Relaxed crystal structures

TiNi (I4/mmm), relaxed in r2SCAN:
{"group": "I4/mmm", "cell": {"a": 6.094, "c": 11.546}, "sites": [["Ti", "2a", 0, 0, 0], ["Ti", "2b", 0, 0, 0.5], ["Ti", "4c", 0, 0.5, 0], ["Ti", "4d", 0, 0.5, 0.25], ["Ti", "4e", 0, 0, 0.229], ["Ni", "16m", 0.2231, 0.2231, 0.3695]]}
